Relaxed point defects in Sr2La2O5 (Cmcm)

Each is one defect in a periodic cell, named by the atoms that it adds and removes. Nearby atoms may have rearranged, and its site needn't be the most stable one. Unless it was free, the lattice is the bulk crystal's, which may come from another functional.

La in place of one Sr atom (La21O50Sr19, charge +1), loosely relaxed in r2SCAN:
90
Lattice="-8.8375 -5.9699 0 8.8375 -5.9699 0 0 0 14.9185" pbc="T T T"
Sr -5.262 -5.972 -0.001
Sr -1.755 -5.97 0
O -1.703 -10.245 0.637
O 1.713 -10.244 0.639
O -3.523 -4.183 0.644
O 0.003 -4.196 0.643
O 3.526 -4.186 0.651
La -3.533 -8.804 1.727
La 3.537 -8.806 1.733
La -1.774 -2.862 1.739
La 1.781 -2.859 1.732
La 0.008 -8.772 1.755
O -5.289 -7.238 2.135
O -1.773 -7.218 2.144
O 1.781 -7.214 2.143
O 5.294 -7.235 2.132
O 0 -1.192 2.078
O 0.001 -10.053 3.724
Sr -7.061 -5.824 3.734
Sr -3.529 -5.839 3.741
Sr 3.534 -5.84 3.746
Sr 7.067 -5.826 3.736
O -5.299 -4.088 3.718
O -1.761 -4.086 3.728
O 1.764 -4.085 3.723
O 5.302 -4.09 3.71
Sr 0.002 -5.829 3.765
O -5.3 -7.199 5.301
O -1.767 -7.205 5.306
O 1.765 -7.207 5.306
O 5.301 -7.202 5.3
O 0.004 -1.233 5.283
La -3.54 -8.803 5.725
La -0.002 -8.804 5.737
La 3.54 -8.798 5.732
La -1.77 -2.823 5.735
La 1.775 -2.826 5.734
O -1.77 -10.168 6.805
O 1.769 -10.167 6.806
O -3.533 -4.195 6.801
O 0.002 -4.195 6.795
O 3.536 -4.194 6.803
Sr -5.297 -5.97 7.458
Sr -1.766 -5.97 7.46
Sr 1.771 -5.97 7.458
Sr 5.299 -5.973 7.455
Sr 0.001 -0.001 7.455
O -3.533 -7.75 8.106
O 0.003 -7.748 8.113
O 3.535 -7.749 8.112
O -1.766 -1.773 8.109
O 1.77 -1.775 8.108
La -1.767 -9.114 9.176
La 1.77 -9.116 9.178
La -3.535 -3.142 9.179
La 0 -3.141 9.176
La 3.539 -3.142 9.182
O 0 -10.712 9.63
O -5.301 -4.739 9.613
O -1.765 -4.734 9.61
O 1.768 -4.735 9.61
O 5.304 -4.739 9.611
O -5.296 -7.858 11.202
O -1.759 -7.859 11.189
O 1.768 -7.859 11.193
O 5.307 -7.856 11.196
Sr -7.058 -6.119 11.179
Sr -3.528 -6.103 11.166
Sr 0.003 -6.116 11.151
Sr 3.541 -6.103 11.172
Sr 7.071 -6.12 11.174
O 0.006 -1.893 11.192
O 0.003 -10.75 12.832
O -5.286 -4.706 12.779
O -1.775 -4.727 12.77
O 1.781 -4.727 12.768
O 5.297 -4.701 12.777
La -1.77 -9.078 13.183
La 1.781 -9.085 13.186
La 0.005 -3.177 13.162
La -3.532 -3.134 13.183
La 3.541 -3.14 13.192
O -3.519 -7.754 14.268
O 3.528 -7.756 14.268
O 0.005 -7.741 14.27
O -1.703 -1.698 14.283
O 1.71 -1.699 14.276
La -8.829 -5.965 14.916
Sr 1.764 -5.968 14.916
Sr 5.266 -5.966 14.912
